Relaxed crystal structures

Ni(IO3)2 (Pa-3), relaxed in r2SCAN+U:
{"group": "Pa-3", "cell": {"a": 8.422}, "sites": [["Ni", "4a", 0, 0, 0], ["I", "8c", 0.2543, 0.2543, 0.2543], ["O", "24d", 0.435, 0.1725, 0.3382]]}

Ni(IO3)2 (P21), relaxed in r2SCAN+U:
{"group": "P2_1", "cell": {"a": 5.441, "b": 5.17, "c": 9.348, "beta": 90.23}, "sites": [["Ni", "2a", 0.2326, 0, 0.2457], ["I", "2a", 0.2614, 0.4256, 0.5683], ["I", "2a", 0.2694, 0.9064, 0.9005], ["O", "2a", 0.0169, 0.762, 0.3715], ["O", "2a", 0.0909, 0.7084, 0.7763], ["O", "2a", 0.1514, 0.7807, 0.0685], ["O", "2a", 0.3379, 0.208, 0.4217], ["O", "2a", 0.444, 0.2228, 0.1041], ["O", "2a", 0.4709, 0.2778, 0.6978]]}

La2NiGeO6 (R-3), relaxed in r2SCAN+U:
{"group": "R-3", "cell": {"a": 5.539, "c": 13.275}, "sites": [["La", "6c", 0, 0, 0.2504], ["Ni", "3a", 0, 0, 0], ["Ge", "3b", 0, 0, 0.5], ["O", "18f", 0.5545, 0.9834, 0.2478]]}

La2NiGaO6 (C2/m), relaxed in r2SCAN+U:
{"group": "C2/m", "cell": {"a": 9.489, "b": 5.4, "c": 5.478, "beta": 123.76}, "sites": [["La", "4i", 0.253, 0, 0.7591], ["Ni", "2a", 0, 0, 0], ["Ga", "2d", 0, 0.5, 0.5], ["O", "4i", 0.2606, 0, 0.3297], ["O", "8j", 0.0393, 0.246, 0.796]]}

Bi2NiGeO6 (R3), relaxed in r2SCAN:
{"group": "R3", "cell": {"a": 5.521, "c": 13.602}, "sites": [["Bi", "3a", 0, 0, 0], ["Bi", "3a", 0, 0, 0.5001], ["Ni", "3a", 0, 0, 0.2261], ["Ge", "3a", 0, 0, 0.7214], ["O", "9b", 0.4483, 0.0325, 0.9612], ["O", "9b", 0.0003, 0.5597, 0.4564]]}

La2NiSiO6 (R-3), relaxed in r2SCAN:
{"group": "R-3", "cell": {"a": 5.414, "c": 13.089}, "sites": [["La", "6c", 0, 0, 0.2501], ["Ni", "3a", 0, 0, 0], ["Si", "3b", 0, 0, 0.5], ["O", "18f", 0.5334, 0.976, 0.2453]]}

La2NiSnO6 (P21/c), relaxed in r2SCAN+U:
{"group": "P2_1/n", "cell": {"a": 5.632, "b": 5.738, "c": 8.016, "beta": 90.3}, "sites": [["La", "4e", 0.9886, 0.0449, 0.2507], ["Ni", "2b", 0.5, 0, 0], ["Sn", "2c", 0, 0.5, 0], ["O", "4e", 0.0923, 0.4731, 0.2484], ["O", "4e", 0.7077, 0.2957, 0.0484], ["O", "4e", 0.7032, 0.2913, 0.4502]]}

Nd2NiGeO6 (P21/c), relaxed in r2SCAN:
{"group": "P2_1/n", "cell": {"a": 5.424, "b": 5.516, "c": 7.697, "beta": 90.02}, "sites": [["Nd", "4e", 0.989, 0.0475, 0.2505], ["Ni", "2b", 0.5, 0, 0], ["Ge", "2c", 0, 0.5, 0], ["O", "4e", 0.081, 0.4821, 0.2393], ["O", "4e", 0.722, 0.2996, 0.0421], ["O", "4e", 0.6989, 0.2788, 0.4557]]}

LaBiNiGeO6 (R3), relaxed in r2SCAN+U:
{"group": "R3", "cell": {"a": 5.566, "c": 13.215}, "sites": [["La", "3a", 0, 0, 0], ["Bi", "3a", 0, 0, 0.5183], ["Ni", "3a", 0, 0, 0.2476], ["Ge", "3a", 0, 0, 0.7486], ["O", "9b", 0.4495, 0.0328, 0.989], ["O", "9b", 0.0164, 0.5761, 0.4917]]}
